Relaxed structures from a DFT study of the reaction N-H* + BCl3 → N-BCl2* + HCl (first ligand exchange) on AlN(10-10), with one NH2 on each top Al and one H on each top N

They can include metastable forms, forms that only their symmetry keeps from distorting, and reference structures, such as a clean host or a free molecule. Many lattices were held, and may come from another functional. Learned potentials proposed many of the starting structures, and made any amorphous part.

A slab (48 Al, 1 B, 3 Cl, 36 H and 60 N atoms), relaxed in r2SCAN+rVV10 with the first 72 atoms held:
148
Lattice="10.556 0 0 -4.6852 8.7729 0 0 0 30" pbc="T T F"
H 1.182 0.505 6
H 3.919 1.971 6
H 6.657 3.428 6
H -1.161 4.895 6
H 1.577 6.352 6
H 4.315 7.818 6
H 2.739 0.37 6.476
H 5.476 1.83 6.475
H 8.215 3.294 6.476
H 0.396 4.754 6.476
H 3.135 6.218 6.476
H 5.872 7.679 6.476
N 1.778 0.233 6.77
N 4.515 1.695 6.77
N 7.253 3.156 6.771
N -0.566 4.62 6.77
N 2.173 6.081 6.771
N 4.91 7.544 6.77
H 8.093 1.277 7.665
H 0.274 2.738 7.665
H 3.012 4.201 7.665
H 5.75 5.662 7.665
H -2.068 7.125 7.665
H 0.67 8.586 7.665
Al 1.391 0.721 8.49
Al 4.128 2.183 8.49
Al 6.866 3.645 8.49
Al -0.952 5.107 8.49
Al 1.786 6.569 8.49
Al 4.524 8.031 8.49
N 8.298 0.921 8.607
N 0.48 2.384 8.607
N 3.218 3.846 8.607
N 5.956 5.308 8.607
N -1.863 6.77 8.607
N 0.875 8.232 8.607
N 3.023 0.95 9.423
N 5.761 2.412 9.423
N -2.057 3.875 9.423
N 0.681 5.337 9.423
N 3.418 6.799 9.423
N -4.4 8.261 9.423
Al 6.633 0.752 9.457
Al 9.371 2.214 9.457
Al 1.553 3.676 9.457
Al 4.29 5.138 9.457
Al 7.028 6.6 9.457
Al -0.79 8.062 9.457
Al 0.003 0.001 11.213
N 6.924 0.212 11.232
Al 2.741 1.463 11.213
N -0.894 1.674 11.232
Al 5.479 2.925 11.213
N 1.843 3.136 11.232
Al -2.339 4.387 11.213
N 4.581 4.598 11.232
Al 0.398 5.849 11.213
N -3.237 6.06 11.232
Al 3.136 7.311 11.213
N -0.499 7.522 11.232
Al 5.278 0.001 12.131
N 1.648 0.213 12.116
Al 8.016 1.463 12.131
N 4.386 1.676 12.116
Al 0.198 2.925 12.131
N 7.124 3.138 12.116
Al 2.936 4.387 12.131
N -0.694 4.6 12.116
Al 5.673 5.849 12.131
N 2.043 6.062 12.116
Al -2.145 7.311 12.131
N 4.781 7.524 12.116
Al 1.371 0.733 13.904
N 8.292 0.944 13.922
Al 4.108 2.191 13.902
N 0.476 2.406 13.917
Al 6.845 3.656 13.904
N 3.214 3.867 13.914
Al -0.973 5.123 13.904
N 5.951 5.331 13.916
Al 1.764 6.58 13.907
N -1.864 6.797 13.92
Al 4.5 8.044 13.904
N 0.872 8.252 13.924
Al 6.647 0.725 14.825
N 3.017 0.938 14.799
Al -1.169 2.198 14.814
N 5.756 2.398 14.794
Al 1.568 3.66 14.811
N -2.062 3.87 14.799
Al 4.304 5.119 14.814
N 0.671 5.332 14.805
Al -3.515 6.587 14.812
N 3.41 6.795 14.806
Al -0.768 8.04 14.835
N 6.143 8.261 14.802
Al 10.533 0.027 16.574
N 6.939 0.209 16.629
Al 2.741 1.49 16.57
N 9.654 1.686 16.616
Al 5.451 2.938 16.564
N 1.846 3.138 16.59
Al -2.357 4.429 16.567
N 4.582 4.596 16.59
Al 0.387 5.867 16.588
N -3.232 6.079 16.592
Al 3.127 7.318 16.59
N -0.484 7.524 16.633
N 1.639 0.221 17.399
N 4.407 1.632 17.42
N 7.117 3.14 17.399
N -0.697 4.584 17.428
N 2.058 6.024 17.418
N 4.799 7.501 17.422
Al 8 1.494 17.484
Al 0.223 2.926 17.524
Al 2.959 4.349 17.535
Al 5.695 5.815 17.524
Al -2.139 7.316 17.536
Al 0.625 8.74 17.6
H 4.147 2.05 18.335
H 6.865 3.538 18.322
H 1.522 0.469 18.383
H -0.86 4.93 18.383
H 1.907 6.257 18.407
H 4.607 7.7 18.411
N 3.327 3.705 19.199
N 6.066 5.239 19.215
N 0.335 2.543 19.319
N -2.002 6.957 19.294
N 8.327 1.359 19.375
N 0.94 8.497 19.385
H 6.997 5.502 19.537
H 9.29 1.759 19.563
H 4.243 3.937 19.569
H 1.154 2.074 19.692
H 5.041 0.423 19.844
H 8.295 0.406 19.775
H -1.116 6.927 19.782
H 7.642 1.881 19.919
H 0.227 3.362 19.914
H 2.661 3.882 19.943
H 5.425 5.432 19.976
H -2.707 7.242 19.962
Cl 3.377 7.217 20.365
Cl 0.737 5.816 20.514
B 1.428 7.665 20.471
Cl 1.159 8.396 22.13

A slab (48 Al, 1 B, 3 Cl, 36 H and 60 N atoms), relaxed in r2SCAN+rVV10 with the first 72 atoms held:
148
Lattice="10.556 0 0 -4.6852 8.7729 0 0 0 30" pbc="T T F"
H 1.182 0.505 6
H 3.92 1.971 6
H 6.657 3.428 6
H -1.161 4.895 6
H 1.577 6.352 6
H 4.315 7.818 6
H 2.739 0.37 6.476
H 5.476 1.83 6.475
H 8.215 3.294 6.476
H 0.396 4.754 6.476
H 3.135 6.218 6.476
H 5.872 7.679 6.476
N 1.778 0.233 6.77
N 4.515 1.695 6.77
N 7.253 3.156 6.77
N -0.566 4.62 6.77
N 2.173 6.081 6.771
N 4.91 7.544 6.77
H 8.093 1.277 7.665
H 0.274 2.738 7.665
H 3.012 4.201 7.665
H 5.75 5.662 7.665
H -2.068 7.125 7.665
H 0.67 8.586 7.665
Al 1.391 0.721 8.49
Al 4.128 2.183 8.49
Al 6.866 3.645 8.49
Al -0.952 5.107 8.49
Al 1.786 6.569 8.49
Al 4.524 8.031 8.49
N 8.298 0.921 8.608
N 0.48 2.384 8.607
N 3.218 3.846 8.607
N 5.956 5.308 8.607
N -1.863 6.77 8.607
N 0.875 8.232 8.607
N 3.023 0.95 9.423
N 5.761 2.412 9.423
N -2.057 3.875 9.423
N 0.681 5.337 9.423
N 3.418 6.799 9.423
N -4.4 8.261 9.423
Al 6.633 0.752 9.457
Al 9.371 2.214 9.457
Al 1.553 3.676 9.457
Al 4.29 5.138 9.457
Al 7.028 6.6 9.457
Al -0.79 8.062 9.457
Al 0.003 0.001 11.213
N 6.924 0.212 11.232
Al 2.741 1.463 11.213
N -0.894 1.674 11.232
Al 5.479 2.925 11.213
N 1.844 3.136 11.232
Al -2.339 4.387 11.213
N 4.581 4.598 11.232
Al 0.398 5.849 11.213
N -3.237 6.06 11.232
Al 3.136 7.311 11.213
N -0.499 7.522 11.232
Al 5.278 0.001 12.131
N 1.648 0.214 12.116
Al 8.016 1.463 12.131
N 4.386 1.676 12.116
Al 0.198 2.925 12.131
N 7.124 3.138 12.116
Al 2.936 4.387 12.131
N -0.694 4.6 12.116
Al 5.673 5.849 12.131
N 2.043 6.062 12.116
Al -2.145 7.311 12.131
N 4.781 7.524 12.116
Al 1.369 0.733 13.904
N 8.293 0.941 13.919
Al 4.106 2.196 13.907
N 0.476 2.407 13.917
Al 6.846 3.657 13.905
N 3.213 3.869 13.919
Al -0.973 5.117 13.905
N 5.95 5.329 13.918
Al 1.764 6.582 13.901
N -1.865 6.791 13.919
Al 4.505 8.042 13.905
N 0.87 8.256 13.919
Al 6.647 0.736 14.815
N 3.015 0.944 14.805
Al -1.169 2.191 14.818
N 5.753 2.407 14.806
Al 1.568 3.655 14.821
N -2.064 3.865 14.799
Al 4.307 5.116 14.824
N 0.675 5.334 14.801
Al -3.511 6.578 14.819
N 3.408 6.791 14.801
Al -0.778 8.045 14.814
N -4.404 8.252 14.8
Al -0.001 0.017 16.579
N 6.911 0.218 16.612
Al 2.71 1.48 16.581
N -0.89 1.669 16.599
Al 5.478 2.957 16.583
N 1.846 3.138 16.607
Al 8.199 4.397 16.579
N 4.586 4.598 16.613
Al 0.376 5.872 16.57
N -3.231 6.055 16.6
Al 3.124 7.339 16.569
N -0.494 7.538 16.611
N 1.667 0.171 17.435
N 4.381 1.679 17.42
N 7.144 3.099 17.435
N -0.681 4.572 17.398
N 2.042 6.054 17.419
N 4.789 7.499 17.398
Al 5.266 0.026 17.482
Al 0.208 2.9 17.538
Al 2.949 4.373 17.541
Al 5.691 5.833 17.545
Al 8.046 1.434 17.55
Al -2.133 7.269 17.55
H 1.454 0.556 18.371
H 4.221 1.952 18.395
H 6.939 3.489 18.371
H -0.803 4.923 18.355
H 1.929 6.308 18.402
H 4.571 7.794 18.357
N 8.344 0.775 19.234
N 0.496 2.36 19.245
N -1.723 6.654 19.231
N 3.129 4.14 19.321
N 6.003 5.325 19.258
N 0.802 8.404 19.376
H 9.316 0.696 19.519
H -2.178 5.795 19.525
H 0.341 7.494 19.533
H 1.816 8.287 19.528
H 1.351 2.699 19.675
H 5.177 4.968 19.73
H 3.66 3.447 19.832
H -0.235 2.385 19.944
H 6.466 5.959 19.897
H 7.86 1.203 20.016
H 2.515 4.595 19.985
H -1.811 7.295 20.012
Cl 5.792 2.204 20.527
B 5.024 0.502 20.609
Cl 3.176 0.768 20.562
Cl 0.844 8.397 22.136

A slab (48 Al, 1 B, 2 Cl, 35 H and 60 N atoms), relaxed in r2SCAN+rVV10 with the first 72 atoms held:
146
Lattice="10.556 0 0 -4.6852 8.7729 0 0 0 30" pbc="T T F"
H 1.182 0.505 6
H 3.919 1.971 6
H 6.657 3.428 6
H -1.161 4.895 6
H 1.577 6.352 6
H 4.315 7.818 6
H 2.739 0.37 6.476
H 5.476 1.83 6.475
H 8.215 3.294 6.476
H 0.396 4.754 6.475
H 3.135 6.218 6.476
H 5.872 7.679 6.476
N 1.778 0.233 6.77
N 4.515 1.695 6.77
N 7.253 3.156 6.771
N -0.566 4.62 6.77
N 2.173 6.081 6.771
N 4.91 7.544 6.77
H 8.093 1.277 7.665
H 0.274 2.738 7.665
H 3.012 4.201 7.665
H 5.75 5.662 7.665
H -2.068 7.125 7.665
H 0.67 8.586 7.665
Al 1.391 0.721 8.49
Al 4.128 2.183 8.49
Al 6.866 3.645 8.49
Al -0.952 5.107 8.49
Al 1.786 6.569 8.49
Al 4.524 8.031 8.49
N 8.298 0.921 8.607
N 0.48 2.384 8.607
N 3.218 3.846 8.607
N 5.956 5.308 8.607
N -1.863 6.77 8.607
N 0.875 8.232 8.607
N 3.023 0.95 9.423
N 5.761 2.412 9.423
N -2.057 3.875 9.423
N 0.681 5.337 9.423
N 3.418 6.799 9.423
N -4.4 8.261 9.423
Al 6.633 0.752 9.457
Al 9.371 2.214 9.457
Al 1.553 3.676 9.457
Al 4.29 5.138 9.457
Al 7.028 6.6 9.457
Al -0.79 8.062 9.457
Al 0.003 0.001 11.213
N 6.924 0.212 11.232
Al 2.741 1.463 11.213
N -0.894 1.674 11.232
Al 5.479 2.925 11.213
N 1.843 3.136 11.232
Al -2.339 4.387 11.213
N 4.581 4.598 11.232
Al 0.398 5.849 11.213
N -3.237 6.06 11.232
Al 3.136 7.311 11.213
N -0.499 7.522 11.232
Al 5.278 0.001 12.131
N 1.648 0.213 12.116
Al 8.016 1.463 12.131
N 4.386 1.676 12.116
Al 0.198 2.925 12.131
N 7.124 3.138 12.116
Al 2.936 4.387 12.131
N -0.694 4.6 12.116
Al 5.673 5.849 12.131
N 2.043 6.062 12.116
Al -2.145 7.311 12.131
N 4.781 7.524 12.116
Al 1.369 0.734 13.903
N 8.296 0.941 13.911
Al 4.107 2.195 13.899
N 0.478 2.411 13.923
Al 6.845 3.659 13.903
N 3.214 3.869 13.919
Al -0.963 5.121 13.909
N 5.947 5.331 13.922
Al 1.766 6.579 13.911
N -1.865 6.789 13.911
Al 4.497 8.037 13.908
N 0.872 8.252 13.916
Al 6.656 0.731 14.805
N 3.019 0.945 14.794
Al 9.382 2.195 14.813
N 5.753 2.404 14.795
Al 1.573 3.659 14.829
N -2.06 3.871 14.789
Al 4.301 5.117 14.826
N 0.685 5.334 14.829
Al -3.51 6.584 14.814
N 3.402 6.786 14.828
Al -0.778 8.035 14.805
N 6.144 8.252 14.787
Al -0.015 0.027 16.558
N 6.943 0.202 16.589
Al 2.731 1.497 16.57
N 9.638 1.669 16.598
Al 5.451 2.949 16.568
N 1.85 3.164 16.624
Al -2.351 4.415 16.56
N 4.566 4.611 16.619
Al 0.411 5.852 16.622
N -3.214 6.074 16.6
Al 3.122 7.307 16.618
N -0.493 7.498 16.586
N 1.653 0.207 17.368
N 4.413 1.62 17.417
N 7.118 3.14 17.378
N -0.691 4.554 17.418
N 4.81 7.502 17.412
Al 0.608 8.745 17.429
Al 7.995 1.478 17.527
Al 0.208 2.869 17.534
Al 5.713 5.824 17.53
Al -2.136 7.337 17.525
Al 2.951 4.376 17.599
N 2.029 6.093 17.639
H 1.416 0.62 18.295
H 4.149 2.012 18.344
H 6.896 3.521 18.315
H -0.805 4.82 18.401
H 4.661 7.747 18.395
B 1.758 6.616 19.057
N 1.016 7.995 19.128
N 0.495 2.15 19.184
N 3.416 3.635 19.209
N 6.141 5.262 19.22
N 7.951 1.218 19.329
N -1.86 7.209 19.323
H 4.366 3.848 19.5
H 7.026 5.646 19.544
H 0.119 7.892 19.622
H 1.608 8.684 19.614
H -0.325 1.904 19.726
H 1.187 2.546 19.805
H 8.372 0.473 19.869
H 7.859 2.031 19.927
H -1.42 6.465 19.85
H -2.513 7.686 19.933
H 2.834 3.834 20.014
H 5.474 5.421 19.966
Cl 0.733 5.387 20.133
Cl 3.338 6.831 20.144

A slab (48 Al, 1 B, 2 Cl, 35 H and 60 N atoms), relaxed in r2SCAN+rVV10 with the first 72 atoms held:
146
Lattice="10.556 0 0 -4.6852 8.7729 0 0 0 30" pbc="T T F"
H 1.182 0.505 6
H 3.919 1.971 6
H 6.657 3.428 6
H -1.161 4.895 6
H 1.577 6.352 6
H 4.315 7.818 6
H 2.739 0.37 6.476
H 5.476 1.83 6.475
H 8.215 3.294 6.476
H 0.396 4.754 6.475
H 3.135 6.218 6.476
H 5.872 7.679 6.476
N 1.778 0.233 6.77
N 4.515 1.695 6.77
N 7.253 3.156 6.771
N -0.566 4.62 6.77
N 2.173 6.081 6.771
N 4.91 7.544 6.77
H 8.093 1.277 7.665
H 0.274 2.738 7.665
H 3.012 4.201 7.665
H 5.75 5.662 7.665
H -2.068 7.125 7.665
H 0.67 8.586 7.665
Al 1.391 0.721 8.49
Al 4.128 2.183 8.49
Al 6.866 3.645 8.49
Al -0.952 5.107 8.49
Al 1.786 6.569 8.49
Al 4.524 8.031 8.49
N 8.298 0.921 8.607
N 0.48 2.384 8.607
N 3.218 3.846 8.607
N 5.956 5.308 8.607
N -1.863 6.77 8.607
N 0.875 8.232 8.607
N 3.023 0.95 9.423
N 5.761 2.412 9.423
N -2.057 3.875 9.423
N 0.681 5.337 9.423
N 3.418 6.799 9.423
N -4.4 8.261 9.423
Al 6.633 0.752 9.457
Al 9.371 2.214 9.457
Al 1.553 3.676 9.457
Al 4.29 5.138 9.457
Al 7.028 6.6 9.457
Al -0.79 8.062 9.457
Al 0.003 0.001 11.213
N 6.924 0.212 11.232
Al 2.741 1.463 11.213
N -0.894 1.674 11.232
Al 5.479 2.925 11.213
N 1.843 3.136 11.232
Al -2.339 4.387 11.213
N 4.581 4.598 11.232
Al 0.398 5.849 11.213
N -3.237 6.06 11.232
Al 3.136 7.311 11.213
N -0.499 7.522 11.232
Al 5.278 0.001 12.131
N 1.648 0.213 12.116
Al 8.016 1.463 12.131
N 4.386 1.676 12.116
Al 0.198 2.925 12.131
N 7.124 3.138 12.116
Al 2.936 4.387 12.131
N -0.694 4.6 12.116
Al 5.673 5.849 12.131
N 2.043 6.062 12.116
Al -2.145 7.311 12.131
N 4.781 7.524 12.116
Al 1.369 0.734 13.903
N 8.296 0.941 13.911
Al 4.107 2.195 13.9
N 0.478 2.41 13.923
Al 6.845 3.659 13.903
N 3.213 3.868 13.919
Al -0.963 5.121 13.909
N 5.947 5.331 13.922
Al 1.766 6.579 13.911
N -1.865 6.789 13.911
Al 4.497 8.037 13.908
N 0.872 8.252 13.916
Al 6.656 0.731 14.804
N 3.019 0.945 14.794
Al 9.382 2.194 14.814
N 5.753 2.404 14.795
Al 1.573 3.659 14.829
N -2.06 3.87 14.789
Al 4.3 5.117 14.826
N 0.685 5.334 14.829
Al -3.511 6.584 14.814
N 3.401 6.786 14.828
Al -0.779 8.036 14.805
N 6.144 8.252 14.788
Al -0.014 0.027 16.559
N 6.944 0.202 16.588
Al 2.732 1.496 16.571
N 9.638 1.669 16.598
Al 5.45 2.949 16.569
N 1.85 3.164 16.624
Al -2.35 4.415 16.56
N 4.566 4.611 16.618
Al 0.41 5.852 16.621
N -3.214 6.074 16.6
Al 3.122 7.307 16.618
N -0.493 7.498 16.586
N 1.654 0.207 17.37
N 4.414 1.619 17.417
N 7.118 3.141 17.379
N -0.691 4.554 17.418
N 4.81 7.501 17.412
Al 0.61 8.746 17.429
Al 7.994 1.478 17.527
Al 0.208 2.87 17.534
Al 5.712 5.823 17.529
Al -2.136 7.336 17.525
Al 2.951 4.376 17.598
N 2.029 6.093 17.638
H 1.417 0.621 18.296
H 4.149 2.015 18.343
H 6.895 3.52 18.316
H -0.804 4.817 18.401
H 4.661 7.747 18.395
B 1.755 6.613 19.056
N 1.007 7.989 19.127
N 0.486 2.146 19.183
N 3.418 3.633 19.205
N 6.136 5.262 19.22
N 7.949 1.215 19.329
N -1.86 7.203 19.323
H 4.365 3.85 19.505
H 7.02 5.647 19.546
H 0.1 7.876 19.604
H 1.585 8.675 19.628
H -0.344 1.875 19.7
H 1.147 2.555 19.829
H -1.43 6.452 19.849
H 8.357 0.463 19.868
H 7.861 2.027 19.929
H -2.512 7.682 19.933
H 2.83 3.812 20.01
H 5.466 5.421 19.963
Cl 0.733 5.379 20.131
Cl 3.333 6.832 20.143

A slab (48 Al, 1 B, 2 Cl, 35 H and 60 N atoms), relaxed in r2SCAN+rVV10 with the first 72 atoms held:
146
Lattice="10.556 0 0 -4.6852 8.7729 0 0 0 30" pbc="T T F"
H 1.182 0.505 6
H 3.92 1.971 6
H 6.657 3.428 6
H -1.161 4.895 6
H 1.577 6.352 6
H 4.315 7.818 6
H 2.739 0.37 6.476
H 5.476 1.83 6.475
H 8.215 3.294 6.476
H 0.396 4.754 6.476
H 3.135 6.218 6.476
H 5.872 7.679 6.476
N 1.778 0.233 6.77
N 4.515 1.695 6.77
N 7.253 3.156 6.77
N -0.566 4.62 6.77
N 2.173 6.081 6.771
N 4.91 7.544 6.77
H 8.093 1.277 7.665
H 0.274 2.738 7.665
H 3.012 4.201 7.665
H 5.75 5.662 7.665
H -2.068 7.125 7.665
H 0.67 8.586 7.665
Al 1.391 0.721 8.49
Al 4.128 2.183 8.49
Al 6.866 3.645 8.49
Al -0.952 5.107 8.49
Al 1.786 6.569 8.49
Al 4.524 8.031 8.49
N 8.298 0.921 8.608
N 0.48 2.384 8.607
N 3.218 3.846 8.607
N 5.956 5.308 8.607
N -1.863 6.77 8.607
N 0.875 8.232 8.607
N 3.023 0.95 9.423
N 5.761 2.412 9.423
N -2.057 3.875 9.423
N 0.681 5.337 9.423
N 3.418 6.799 9.423
N -4.4 8.261 9.423
Al 6.633 0.752 9.457
Al 9.371 2.214 9.457
Al 1.553 3.676 9.457
Al 4.29 5.138 9.457
Al 7.028 6.6 9.457
Al -0.79 8.062 9.457
Al 0.003 0.001 11.213
N 6.924 0.212 11.232
Al 2.741 1.463 11.213
N -0.894 1.674 11.232
Al 5.479 2.925 11.213
N 1.844 3.136 11.232
Al -2.339 4.387 11.213
N 4.581 4.598 11.232
Al 0.398 5.849 11.213
N -3.237 6.06 11.232
Al 3.136 7.311 11.213
N -0.499 7.522 11.232
Al 5.278 0.001 12.131
N 1.648 0.214 12.116
Al 8.016 1.463 12.131
N 4.386 1.676 12.116
Al 0.198 2.925 12.131
N 7.124 3.138 12.116
Al 2.936 4.387 12.131
N -0.694 4.6 12.116
Al 5.673 5.849 12.131
N 2.043 6.062 12.116
Al -2.145 7.311 12.131
N 4.781 7.524 12.116
Al 1.368 0.734 13.903
N 8.296 0.941 13.911
Al 4.107 2.195 13.899
N 0.478 2.411 13.923
Al 6.845 3.659 13.903
N 3.214 3.869 13.92
Al -0.963 5.121 13.909
N 5.947 5.331 13.923
Al 1.766 6.579 13.911
N -1.866 6.789 13.911
Al 4.496 8.037 13.908
N 0.872 8.252 13.916
Al 6.656 0.731 14.804
N 3.019 0.945 14.794
Al 9.382 2.195 14.813
N 5.752 2.404 14.796
Al 1.573 3.659 14.829
N -2.06 3.871 14.789
Al 4.3 5.117 14.827
N 0.685 5.334 14.83
Al -3.511 6.584 14.815
N 3.401 6.786 14.828
Al -0.779 8.036 14.805
N 6.144 8.252 14.787
Al -0.015 0.028 16.558
N 6.943 0.203 16.588
Al 2.731 1.497 16.57
N 9.638 1.669 16.598
Al 5.45 2.949 16.569
N 1.849 3.164 16.624
Al -2.351 4.416 16.559
N 4.566 4.612 16.619
Al 0.41 5.852 16.622
N -3.214 6.075 16.6
Al 3.122 7.307 16.618
N -0.493 7.499 16.586
N 1.652 0.208 17.369
N 4.413 1.62 17.417
N 7.118 3.141 17.379
N -0.691 4.554 17.418
N 4.809 7.502 17.412
Al 0.608 8.746 17.429
Al 7.995 1.478 17.526
Al 0.207 2.87 17.534
Al 5.712 5.824 17.53
Al -2.137 7.338 17.525
Al 2.951 4.376 17.599
N 2.029 6.093 17.639
H 1.415 0.621 18.295
H 4.149 2.013 18.344
H 6.896 3.522 18.315
H -0.806 4.821 18.401
H 4.661 7.748 18.396
B 1.756 6.616 19.057
N 1.014 7.995 19.127
N 0.492 2.149 19.184
N 3.416 3.636 19.209
N 6.14 5.264 19.22
N 7.949 1.219 19.328
N -1.861 7.21 19.323
H 4.365 3.85 19.502
H 7.023 5.651 19.546
H 0.115 7.89 19.618
H 1.603 8.683 19.616
H -0.33 1.898 19.72
H 1.177 2.548 19.811
H 8.366 0.472 19.869
H 7.857 2.031 19.927
H -1.425 6.466 19.852
H -2.513 7.691 19.932
H 2.832 3.83 20.013
H 5.471 5.42 19.965
Cl 0.733 5.386 20.132
Cl 3.336 6.832 20.144

A slab (48 Al, 1 B, 2 Cl, 35 H and 60 N atoms), relaxed in r2SCAN+rVV10 with the first 72 atoms held:
146
Lattice="10.556 0 0 -4.6852 8.7729 0 0 0 30" pbc="T T F"
H 1.182 0.505 6
H 3.919 1.971 6
H 6.657 3.428 6
H -1.161 4.895 6
H 1.577 6.352 6
H 4.315 7.818 6
H 2.739 0.37 6.476
H 5.476 1.83 6.475
H 8.215 3.294 6.476
H 0.396 4.754 6.476
H 3.135 6.218 6.476
H 5.872 7.679 6.476
N 1.778 0.233 6.77
N 4.515 1.695 6.77
N 7.253 3.156 6.771
N -0.566 4.62 6.77
N 2.173 6.081 6.771
N 4.91 7.544 6.77
H 8.093 1.277 7.665
H 0.274 2.738 7.665
H 3.012 4.201 7.665
H 5.75 5.662 7.665
H -2.068 7.125 7.665
H 0.67 8.586 7.665
Al 1.391 0.721 8.49
Al 4.128 2.183 8.49
Al 6.866 3.645 8.49
Al -0.952 5.107 8.49
Al 1.786 6.569 8.49
Al 4.524 8.031 8.49
N 8.298 0.921 8.607
N 0.48 2.384 8.607
N 3.218 3.846 8.607
N 5.956 5.308 8.607
N -1.863 6.77 8.607
N 0.875 8.232 8.607
N 3.023 0.95 9.423
N 5.761 2.412 9.423
N -2.057 3.875 9.423
N 0.681 5.337 9.423
N 3.418 6.799 9.423
N -4.4 8.261 9.423
Al 6.633 0.752 9.457
Al 9.371 2.214 9.457
Al 1.553 3.676 9.457
Al 4.29 5.138 9.457
Al 7.028 6.6 9.457
Al -0.79 8.062 9.457
Al 0.003 0.001 11.213
N 6.924 0.212 11.232
Al 2.741 1.463 11.213
N -0.894 1.674 11.232
Al 5.479 2.925 11.213
N 1.843 3.136 11.232
Al -2.339 4.387 11.213
N 4.581 4.598 11.232
Al 0.398 5.849 11.213
N -3.237 6.06 11.232
Al 3.136 7.311 11.213
N -0.499 7.522 11.232
Al 5.278 0.001 12.131
N 1.648 0.213 12.116
Al 8.016 1.463 12.131
N 4.386 1.676 12.116
Al 0.198 2.925 12.131
N 7.124 3.138 12.116
Al 2.936 4.387 12.131
N -0.694 4.6 12.116
Al 5.673 5.849 12.131
N 2.043 6.062 12.116
Al -2.145 7.311 12.131
N 4.781 7.524 12.116
Al 1.369 0.731 13.902
N 8.291 0.943 13.922
Al 4.109 2.193 13.901
N 0.475 2.405 13.915
Al 6.849 3.657 13.903
N 3.212 3.868 13.916
Al -0.972 5.121 13.904
N 5.951 5.329 13.915
Al 1.765 6.582 13.906
N -1.865 6.794 13.922
Al 4.502 8.045 13.904
N 0.87 8.253 13.925
Al 6.648 0.728 14.829
N 3.018 0.938 14.794
Al -1.171 2.195 14.818
N 5.757 2.402 14.791
Al 1.563 3.658 14.812
N -2.06 3.871 14.798
Al 4.304 5.122 14.813
N 0.672 5.335 14.808
Al 7.04 6.58 14.817
N 3.41 6.797 14.805
Al -0.773 8.038 14.829
N -4.408 8.254 14.798
Al 10.539 0.02 16.573
N 6.918 0.203 16.635
Al 2.72 1.492 16.557
N 9.659 1.674 16.602
Al 5.471 2.953 16.559
N 1.832 3.14 16.595
Al -2.35 4.412 16.575
N 4.578 4.602 16.593
Al 0.389 5.861 16.588
N -3.237 6.066 16.6
Al 3.136 7.33 16.586
N -0.493 7.52 16.641
N 1.653 0.206 17.4
N 4.391 1.665 17.396
N 7.141 3.108 17.392
N -0.683 4.582 17.436
N 2.065 6.04 17.422
N 4.803 7.491 17.431
Al 5.271 0 17.539
Al 8.031 1.451 17.544
Al 0.201 2.901 17.54
Al 2.95 4.351 17.516
Al 5.69 5.811 17.541
Al -2.156 7.301 17.535
H 4.181 2.094 18.314
H 6.912 3.517 18.315
H 1.512 0.562 18.354
H -0.91 4.927 18.381
H 1.906 6.278 18.407
H 4.631 7.87 18.374
N 3.204 3.726 19.214
N 5.978 5.179 19.211
N 8.324 0.904 19.264
N 0.46 2.346 19.26
N -1.992 6.799 19.279
N 0.719 8.646 19.415
H 2.489 3.075 19.534
H -0.091 1.559 19.586
H 7.584 0.355 19.68
H 5.287 0.846 19.704
H 5.335 4.586 19.713
H 6.808 5.345 19.762
H -1.19 7.156 19.779
H -2.791 6.983 19.879
H 8.583 1.595 19.957
H 0.51 3.011 20.023
H 3.401 4.351 19.986
Cl 1.182 6.155 20.597
B 0.939 7.924 20.573
Cl 1.01 8.714 22.163
